Relaxed structures from a DFT study of Be on Mo's site at the top of the slip by 1/2[1-11] on (110) in Mo (Im-3m)

They can include metastable forms and reference structures, such as a clean host or a free molecule. Learned potentials proposed many of the starting structures, and made any amorphous part.

A guest at one site (BeMo119), relaxed in r2SCAN with the slip held:
120
Lattice="7.2765 -5.1453 0 1.8191 10.2905 0 0.4548 -1.2863 22.4573" pbc="T T T"
Mo 5.456 -3.859 1.03
Mo 1.819 -1.286 1.03
Mo 4.548 -1.288 1.032
Mo 7.277 -1.287 1.03
Mo 0.91 1.286 1.032
Mo 3.638 1.286 1.031
Mo 6.366 1.287 1.033
Mo 2.729 3.859 1.03
Mo 5.458 3.859 1.029
Mo 8.187 3.859 1.03
Mo 1.819 6.432 1.027
Mo 4.548 6.431 1.036
Mo 7.278 -5.145 3.262
Mo 3.639 -2.571 3.262
Mo 6.364 -2.571 3.266
Mo 2.732 -0.003 3.265
Mo 5.458 -0.001 3.262
Mo 8.188 -0.002 3.266
Mo 1.818 2.573 3.264
Mo 4.545 2.572 3.267
Mo 7.277 2.572 3.261
Mo 3.638 5.147 3.262
Mo 6.37 5.144 3.266
Mo 2.726 7.72 3.266
Mo 5.455 -3.857 5.495
Mo 1.823 -1.29 5.495
Mo 4.549 -1.286 5.519
Mo 7.273 -1.283 5.495
Mo 0.91 1.286 5.484
Mo 3.641 1.283 5.494
Mo 6.369 1.288 5.496
Mo 2.729 3.859 5.498
Mo 5.457 3.859 5.498
Mo 8.184 3.859 5.498
Mo 1.819 6.432 5.499
Mo 4.546 6.431 5.496
Mo 7.273 -5.153 7.71
Mo 3.641 -2.574 7.727
Mo 6.407 -2.598 7.744
Mo 2.69 0.025 7.743
Mo 5.456 0 7.727
Mo 8.183 0.002 7.723
Mo 1.821 2.579 7.71
Mo 4.556 2.567 7.721
Mo 7.273 2.568 7.723
Mo 3.642 5.151 7.722
Mo 6.357 5.152 7.721
Mo 2.731 7.716 7.723
Be 0.914 1.287 9.784
Mo 5.492 -3.853 9.946
Mo 1.817 -1.252 9.941
Mo 4.55 -1.285 9.911
Mo 7.279 -1.325 9.942
Mo 3.606 1.278 9.943
Mo 6.399 1.284 9.945
Mo 2.687 3.797 9.926
Mo 5.456 3.861 9.938
Mo 8.225 3.922 9.927
Mo 1.819 6.431 9.945
Mo 4.513 6.437 9.946
Mo 6.859 -3.834 12.209
Mo 2.235 1.266 12.207
Mo 3.182 -1.27 12.34
Mo 5.913 -1.3 12.342
Mo 4.991 1.3 12.35
Mo 4.088 3.855 12.348
Mo 5.925 6.416 12.349
Mo 7.718 1.278 12.37
Mo 1.373 3.912 12.379
Mo 6.83 3.858 12.35
Mo 3.197 6.439 12.37
Mo 2.264 8.953 12.379
Mo 5.021 -2.585 14.544
Mo 7.735 -2.585 14.538
Mo 1.36 0.011 14.54
Mo 4.074 0.013 14.541
Mo 6.811 0.005 14.578
Mo 3.174 2.576 14.558
Mo 5.907 2.576 14.569
Mo 8.641 2.569 14.578
Mo 2.276 5.148 14.577
Mo 5.007 5.142 14.57
Mo 7.74 5.141 14.557
Mo 4.104 7.715 14.576
Mo 6.825 -3.857 16.782
Mo 3.187 -1.285 16.78
Mo 5.907 -1.289 16.778
Mo 2.271 1.286 16.78
Mo 4.998 1.289 16.792
Mo 7.729 1.285 16.794
Mo 1.363 3.857 16.787
Mo 4.092 3.857 16.791
Mo 6.824 3.861 16.792
Mo 3.185 6.433 16.795
Mo 5.916 6.429 16.79
Mo 2.276 9.007 16.786
Mo 5.004 -2.572 19.021
Mo 7.73 -2.573 19.018
Mo 1.366 0 19.02
Mo 4.092 -0.001 19.019
Mo 6.823 -0.003 19.021
Mo 3.182 2.574 19.023
Mo 5.91 2.572 19.023
Mo 8.64 2.572 19.026
Mo 2.274 5.145 19.025
Mo 5.005 5.146 19.025
Mo 7.733 5.146 19.021
Mo 4.091 7.72 19.02
Mo 6.822 -3.859 21.254
Mo 3.184 -1.286 21.255
Mo 5.912 -1.286 21.252
Mo 2.274 1.286 21.253
Mo 5.004 1.286 21.253
Mo 7.73 1.287 21.254
Mo 1.364 3.859 21.255
Mo 4.092 3.858 21.256
Mo 6.821 3.859 21.258
Mo 3.186 6.431 21.257
Mo 5.912 6.432 21.252
Mo 2.274 9.005 21.253

A guest at one site (BeMo119), relaxed in r2SCAN with the slip held:
120
Lattice="7.2765 -5.1453 0 1.8191 10.2905 0 0.4548 -1.2863 22.4573" pbc="T T T"
Mo 5.456 -3.858 1.036
Mo 1.821 -1.288 1.034
Mo 4.547 -1.289 1.033
Mo 7.279 -1.289 1.034
Mo 0.909 1.286 1.035
Mo 3.635 1.287 1.035
Mo 6.366 1.285 1.031
Mo 2.73 3.861 1.03
Mo 5.461 3.858 1.035
Mo 8.186 3.86 1.035
Mo 1.817 6.435 1.036
Mo 4.548 6.433 1.032
Mo 7.277 -5.146 3.262
Mo 3.639 -2.572 3.284
Mo 6.365 -2.572 3.261
Mo 2.728 -0.002 3.261
Mo 5.46 0.002 3.262
Mo 8.185 0 3.266
Mo 1.817 2.57 3.269
Mo 4.547 2.573 3.266
Mo 7.278 2.576 3.269
Mo 3.637 5.144 3.262
Mo 6.367 5.147 3.262
Mo 2.731 7.717 3.261
Mo 5.488 -3.881 5.529
Mo 1.79 -1.264 5.529
Mo 4.546 -1.287 5.486
Mo 7.271 -1.282 5.491
Mo 0.909 1.288 5.486
Mo 3.644 1.282 5.49
Mo 6.364 1.282 5.492
Mo 2.732 3.863 5.491
Mo 5.451 3.864 5.491
Mo 8.187 3.858 5.488
Mo 1.825 6.427 5.49
Mo 4.549 6.433 5.487
Be 7.277 -5.145 7.681
Mo 3.638 -2.574 7.702
Mo 6.359 -2.562 7.703
Mo 2.729 0.002 7.707
Mo 5.46 0.005 7.711
Mo 8.187 0 7.711
Mo 1.795 2.544 7.698
Mo 4.548 2.573 7.709
Mo 7.301 2.601 7.698
Mo 3.635 5.139 7.712
Mo 6.367 5.144 7.706
Mo 2.735 7.708 7.703
Mo 5.5 -3.905 9.846
Mo 1.774 -1.243 9.847
Mo 4.528 -1.288 9.936
Mo 7.27 -1.284 9.921
Mo 0.891 1.306 9.917
Mo 3.64 1.282 9.92
Mo 6.364 1.284 9.926
Mo 8.208 3.847 9.918
Mo 2.734 3.863 9.928
Mo 5.455 3.859 9.924
Mo 1.824 6.429 9.921
Mo 4.567 6.433 9.938
Mo 6.822 -3.857 12.328
Mo 3.172 -1.299 12.322
Mo 2.271 1.286 12.343
Mo 7.733 1.291 12.347
Mo 1.362 3.852 12.347
Mo 6.825 3.858 12.344
Mo 5.926 6.448 12.324
Mo 2.271 9 12.332
Mo 5.92 -1.275 12.357
Mo 4.999 1.282 12.352
Mo 4.097 3.864 12.356
Mo 3.176 6.422 12.355
Mo 5.001 -2.573 14.56
Mo 7.732 -2.575 14.569
Mo 1.366 -0.003 14.56
Mo 4.091 0.002 14.569
Mo 6.824 0.001 14.573
Mo 3.182 2.571 14.57
Mo 5.914 2.574 14.571
Mo 8.643 2.575 14.569
Mo 2.271 5.145 14.574
Mo 5.002 5.143 14.569
Mo 7.73 5.149 14.563
Mo 4.094 7.717 14.562
Mo 6.822 -3.86 16.79
Mo 3.183 -1.287 16.79
Mo 5.913 -1.286 16.794
Mo 2.274 1.286 16.795
Mo 5.002 1.286 16.794
Mo 7.731 1.287 16.798
Mo 1.365 3.857 16.795
Mo 4.095 3.859 16.796
Mo 6.821 3.859 16.792
Mo 3.183 6.432 16.792
Mo 5.912 6.434 16.793
Mo 2.275 9.005 16.792
Mo 5.003 -2.573 19.025
Mo 7.731 -2.571 19.029
Mo 1.364 -0.001 19.025
Mo 4.095 0 19.027
Mo 6.822 0 19.025
Mo 3.183 2.571 19.026
Mo 5.911 2.574 19.03
Mo 8.639 2.572 19.026
Mo 2.275 5.145 19.03
Mo 5.002 5.145 19.025
Mo 7.732 5.146 19.026
Mo 4.093 7.719 19.027
Mo 6.822 -3.86 21.258
Mo 3.183 -1.287 21.258
Mo 5.912 -1.286 21.261
Mo 2.275 1.287 21.257
Mo 5.003 1.285 21.255
Mo 7.732 1.286 21.258
Mo 1.364 3.859 21.254
Mo 4.093 3.86 21.262
Mo 6.821 3.859 21.258
Mo 3.182 6.432 21.257
Mo 5.913 6.432 21.258
Mo 2.274 9.005 21.259

A guest at one site (BeMo119), relaxed in r2SCAN with the slip held:
120
Lattice="7.2765 -5.1453 0 1.8191 10.2905 0 0.4548 -1.2863 22.4573" pbc="T T T"
Mo 5.456 -3.858 1.032
Mo 1.822 -1.286 1.033
Mo 7.273 -1.287 1.033
Mo 0.911 1.286 1.032
Mo 3.639 1.285 1.033
Mo 6.369 1.288 1.033
Mo 2.727 3.855 1.041
Mo 5.457 3.859 1.035
Mo 8.189 3.863 1.041
Mo 1.819 6.432 1.037
Mo 4.547 6.429 1.034
Mo 4.547 -1.286 1.057
Mo 7.274 -5.147 3.256
Mo 3.639 -2.571 3.256
Mo 6.403 -2.597 3.298
Mo 2.694 0.023 3.299
Mo 5.457 -0.002 3.256
Mo 8.182 0.003 3.262
Mo 1.82 2.574 3.257
Mo 4.553 2.568 3.262
Mo 7.271 2.568 3.261
Mo 6.362 5.149 3.262
Mo 3.643 5.151 3.261
Mo 2.734 7.715 3.262
Mo 5.453 -3.856 5.481
Mo 1.823 -1.288 5.481
Mo 4.549 -1.286 5.481
Mo 7.272 -1.284 5.483
Be 0.91 1.286 5.476
Mo 3.642 1.283 5.481
Mo 6.372 1.293 5.481
Mo 2.704 3.824 5.481
Mo 5.457 3.859 5.485
Mo 8.211 3.893 5.482
Mo 1.819 6.431 5.482
Mo 4.543 6.426 5.481
Mo 7.278 -5.141 7.7
Mo 3.639 -2.572 7.702
Mo 6.403 -2.602 7.654
Mo 2.693 0.029 7.654
Mo 5.455 0 7.702
Mo 8.18 0.002 7.696
Mo 1.818 2.569 7.701
Mo 4.554 2.568 7.696
Mo 7.275 2.568 7.697
Mo 3.639 5.15 7.698
Mo 6.36 5.151 7.696
Mo 2.735 7.715 7.696
Mo 5.46 -3.859 9.929
Mo 1.826 -1.28 9.916
Mo 4.548 -1.287 9.875
Mo 7.269 -1.292 9.917
Mo 0.911 1.284 9.925
Mo 3.638 1.285 9.929
Mo 6.367 1.284 9.921
Mo 2.728 3.858 9.899
Mo 5.456 3.86 9.91
Mo 8.186 3.864 9.898
Mo 1.818 6.432 9.917
Mo 4.549 6.433 9.922
Mo 3.189 -1.282 12.342
Mo 5.905 -1.29 12.341
Mo 1.364 3.861 12.34
Mo 4.091 3.852 12.338
Mo 6.827 3.863 12.339
Mo 2.275 9.003 12.341
Mo 6.821 -3.856 12.357
Mo 2.274 1.288 12.354
Mo 5.005 1.292 12.359
Mo 7.731 1.282 12.352
Mo 3.183 6.435 12.352
Mo 5.909 6.425 12.358
Mo 5.002 -2.57 14.574
Mo 7.73 -2.573 14.571
Mo 1.366 0 14.573
Mo 4.093 -0.002 14.571
Mo 6.823 -0.003 14.573
Mo 3.183 2.575 14.576
Mo 5.913 2.573 14.57
Mo 8.639 2.574 14.573
Mo 2.276 5.143 14.571
Mo 5.003 5.145 14.573
Mo 7.733 5.144 14.571
Mo 4.092 7.72 14.57
Mo 6.821 -3.858 16.798
Mo 3.183 -1.286 16.799
Mo 5.912 -1.286 16.797
Mo 2.274 1.286 16.798
Mo 5.005 1.286 16.798
Mo 7.733 1.287 16.794
Mo 1.364 3.86 16.8
Mo 4.093 3.857 16.795
Mo 6.82 3.86 16.8
Mo 3.184 6.431 16.799
Mo 5.911 6.431 16.796
Mo 2.274 9.004 16.796
Mo 5.003 -2.572 19.033
Mo 7.732 -2.572 19.031
Mo 1.364 0 19.032
Mo 4.093 -0.001 19.031
Mo 6.822 0 19.035
Mo 3.185 2.572 19.03
Mo 5.912 2.573 19.026
Mo 8.641 2.573 19.031
Mo 2.274 5.145 19.025
Mo 5.002 5.146 19.035
Mo 7.731 5.145 19.03
Mo 4.092 7.718 19.031
Mo 6.821 -3.858 21.264
Mo 3.186 -1.287 21.263
Mo 5.911 -1.289 21.26
Mo 2.273 1.286 21.264
Mo 4.999 1.288 21.264
Mo 7.73 1.284 21.257
Mo 1.367 3.856 21.263
Mo 4.094 3.861 21.258
Mo 6.826 3.858 21.263
Mo 3.182 6.434 21.264
Mo 5.912 6.434 21.26
Mo 2.273 9.004 21.264

A guest at one site (BeMo119), relaxed in r2SCAN with the slip held:
120
Lattice="7.2765 -5.1453 0 1.8191 10.2905 0 0.4548 -1.2863 22.4573" pbc="T T T"
Mo 4.547 -1.288 1.029
Mo 7.272 -1.284 1.034
Mo 0.911 1.287 1.028
Mo 3.643 1.283 1.033
Mo 6.362 1.282 1.032
Mo 2.733 3.864 1.032
Mo 5.453 3.862 1.033
Mo 8.186 3.859 1.028
Mo 1.824 6.428 1.034
Mo 4.549 6.434 1.029
Mo 5.491 -3.883 1.071
Mo 1.785 -1.263 1.072
Be 7.275 -5.145 3.256
Mo 3.638 -2.573 3.253
Mo 6.364 -2.573 3.254
Mo 2.733 -0.003 3.251
Mo 5.462 0.007 3.254
Mo 8.186 0 3.252
Mo 1.794 2.536 3.253
Mo 4.548 2.573 3.254
Mo 7.302 2.609 3.253
Mo 3.633 5.138 3.254
Mo 6.363 5.149 3.25
Mo 2.732 7.718 3.253
Mo 5.492 -3.882 5.435
Mo 1.785 -1.263 5.436
Mo 4.548 -1.289 5.478
Mo 7.271 -1.284 5.474
Mo 0.912 1.288 5.479
Mo 3.643 1.282 5.474
Mo 6.363 1.282 5.475
Mo 2.732 3.864 5.475
Mo 5.453 3.863 5.474
Mo 8.183 3.858 5.477
Mo 1.824 6.429 5.473
Mo 4.547 6.434 5.479
Mo 7.277 -5.145 7.695
Mo 3.638 -2.573 7.672
Mo 6.365 -2.573 7.698
Mo 2.731 -0.004 7.698
Mo 5.457 0 7.695
Mo 8.185 0.001 7.695
Mo 1.817 2.57 7.688
Mo 4.548 2.573 7.695
Mo 7.279 2.575 7.688
Mo 3.638 5.145 7.695
Mo 6.365 5.149 7.697
Mo 2.731 7.718 7.697
Mo 5.455 -3.857 9.913
Mo 1.82 -1.29 9.912
Mo 4.547 -1.29 9.923
Mo 7.28 -1.288 9.913
Mo 0.909 1.288 9.914
Mo 3.633 1.29 9.914
Mo 6.365 1.287 9.927
Mo 2.73 3.861 9.925
Mo 5.462 3.854 9.914
Mo 8.188 3.856 9.913
Mo 1.816 6.434 9.915
Mo 4.548 6.434 9.921
Mo 6.824 -3.859 12.348
Mo 3.18 -1.289 12.35
Mo 5.914 -1.284 12.35
Mo 6.818 3.861 12.348
Mo 3.181 6.43 12.348
Mo 2.272 9.007 12.349
Mo 2.277 1.285 12.354
Mo 5.004 1.278 12.352
Mo 7.732 1.287 12.36
Mo 1.365 3.854 12.354
Mo 4.092 3.864 12.355
Mo 5.913 6.436 12.35
Mo 5.003 -2.573 14.574
Mo 7.732 -2.572 14.578
Mo 1.364 -0.001 14.575
Mo 4.095 0 14.578
Mo 6.823 0 14.573
Mo 3.184 2.571 14.574
Mo 5.911 2.575 14.58
Mo 8.639 2.573 14.574
Mo 2.275 5.145 14.579
Mo 5.003 5.145 14.574
Mo 7.731 5.147 14.576
Mo 4.093 7.718 14.576
Mo 6.821 -3.86 16.801
Mo 3.183 -1.287 16.801
Mo 5.913 -1.286 16.805
Mo 2.274 1.287 16.8
Mo 5.003 1.285 16.795
Mo 7.732 1.287 16.801
Mo 1.365 3.857 16.795
Mo 4.093 3.861 16.806
Mo 6.821 3.858 16.8
Mo 3.182 6.432 16.8
Mo 5.913 6.433 16.803
Mo 2.274 9.005 16.802
Mo 5.001 -2.575 19.032
Mo 7.733 -2.574 19.036
Mo 1.364 -0.001 19.037
Mo 4.09 0.001 19.036
Mo 6.821 -0.002 19.031
Mo 3.184 2.574 19.03
Mo 5.915 2.572 19.037
Mo 8.641 2.573 19.036
Mo 2.272 5.149 19.037
Mo 5.003 5.147 19.032
Mo 7.73 5.146 19.036
Mo 4.096 7.717 19.036
Mo 6.818 -3.859 21.262
Mo 3.185 -1.289 21.261
Mo 5.914 -1.284 21.264
Mo 2.272 1.283 21.269
Mo 5.002 1.287 21.264
Mo 7.734 1.289 21.269
Mo 1.364 3.859 21.264
Mo 4.091 3.858 21.263
Mo 6.82 3.861 21.261
Mo 3.186 6.431 21.261
Mo 5.912 6.432 21.285
Mo 2.274 9.005 21.261

A guest at one site (BeMo119), relaxed in r2SCAN with the slip held:
120
Lattice="7.2765 -5.1453 0 1.8191 10.2905 0 0.4548 -1.2863 22.4573" pbc="T T T"
Mo 5.454 -3.857 1.025
Mo 1.823 -1.287 1.025
Mo 4.548 -1.286 1.026
Mo 7.272 -1.285 1.027
Be 0.911 1.288 1.02
Mo 3.641 1.284 1.024
Mo 6.371 1.292 1.025
Mo 2.703 3.823 1.025
Mo 5.457 3.858 1.026
Mo 8.212 3.893 1.025
Mo 1.819 6.431 1.024
Mo 4.544 6.426 1.025
Mo 7.275 -5.146 3.249
Mo 3.638 -2.57 3.249
Mo 6.402 -2.596 3.207
Mo 2.693 0.023 3.208
Mo 5.457 -0.002 3.249
Mo 8.181 0.003 3.244
Mo 1.821 2.574 3.247
Mo 4.552 2.569 3.244
Mo 7.273 2.567 3.245
Mo 6.363 5.149 3.244
Mo 3.642 5.151 3.246
Mo 2.734 7.715 3.243
Mo 5.457 -3.856 5.475
Mo 1.821 -1.286 5.475
Mo 4.547 -1.286 5.453
Mo 7.275 -1.286 5.475
Mo 0.909 1.286 5.475
Mo 3.639 1.284 5.475
Mo 6.368 1.288 5.474
Mo 2.725 3.856 5.467
Mo 5.458 3.859 5.472
Mo 8.189 3.861 5.466
Mo 1.819 6.432 5.472
Mo 4.547 6.429 5.474
Mo 7.277 -5.145 7.695
Mo 3.638 -2.57 7.698
Mo 6.365 -2.573 7.696
Mo 2.73 0 7.694
Mo 5.457 -0.001 7.699
Mo 8.188 -0.004 7.693
Mo 1.819 2.573 7.696
Mo 4.543 2.575 7.693
Mo 7.275 2.572 7.701
Mo 3.639 5.147 7.702
Mo 6.372 5.143 7.694
Mo 2.726 7.719 7.694
Mo 5.457 -3.857 9.918
Mo 1.819 -1.286 9.921
Mo 4.547 -1.287 9.917
Mo 7.278 -1.282 9.921
Mo 0.907 1.284 9.92
Mo 3.639 1.288 9.921
Mo 6.365 1.288 9.911
Mo 2.729 3.855 9.924
Mo 5.459 3.861 9.93
Mo 8.185 3.856 9.925
Mo 1.819 6.434 9.929
Mo 4.549 6.427 9.914
Mo 5.909 6.429 12.35
Mo 6.822 -3.857 12.355
Mo 3.184 -1.287 12.355
Mo 5.913 -1.287 12.353
Mo 2.274 1.288 12.355
Mo 5.006 1.286 12.354
Mo 7.734 1.284 12.353
Mo 1.364 3.859 12.36
Mo 4.091 3.859 12.356
Mo 6.821 3.86 12.363
Mo 3.182 6.433 12.361
Mo 2.273 9.007 12.356
Mo 5.002 -2.573 14.582
Mo 7.731 -2.573 14.58
Mo 1.364 0 14.58
Mo 4.093 0 14.578
Mo 6.821 0.001 14.584
Mo 3.184 2.572 14.579
Mo 5.913 2.572 14.574
Mo 8.641 2.573 14.582
Mo 2.275 5.146 14.574
Mo 5.003 5.145 14.586
Mo 7.731 5.145 14.579
Mo 4.094 7.718 14.578
Mo 6.82 -3.859 16.807
Mo 3.185 -1.286 16.807
Mo 5.911 -1.288 16.803
Mo 2.273 1.286 16.806
Mo 5 1.288 16.807
Mo 7.731 1.284 16.8
Mo 1.365 3.856 16.807
Mo 4.094 3.86 16.801
Mo 6.825 3.858 16.807
Mo 3.182 6.434 16.808
Mo 5.913 6.434 16.803
Mo 2.275 9.005 16.806
Mo 7.728 -2.572 19.034
Mo 1.365 0 19.035
Mo 4.094 -0.003 19.034
Mo 6.824 0.003 19.036
Mo 3.179 2.569 19.041
Mo 5.912 2.572 19.037
Mo 8.645 2.577 19.042
Mo 2.274 5.145 19.038
Mo 5.001 5.143 19.036
Mo 7.73 5.148 19.034
Mo 4.095 7.717 19.035
Mo 5.003 -2.573 19.057
Mo 6.857 -3.882 21.3
Mo 3.15 -1.263 21.299
Mo 5.911 -1.288 21.257
Mo 2.275 1.289 21.257
Mo 5.006 1.283 21.262
Mo 7.726 1.281 21.262
Mo 1.36 3.862 21.263
Mo 4.097 3.865 21.261
Mo 6.818 3.862 21.262
Mo 3.189 6.429 21.262
Mo 5.913 6.434 21.258
Mo 2.271 9.001 21.257
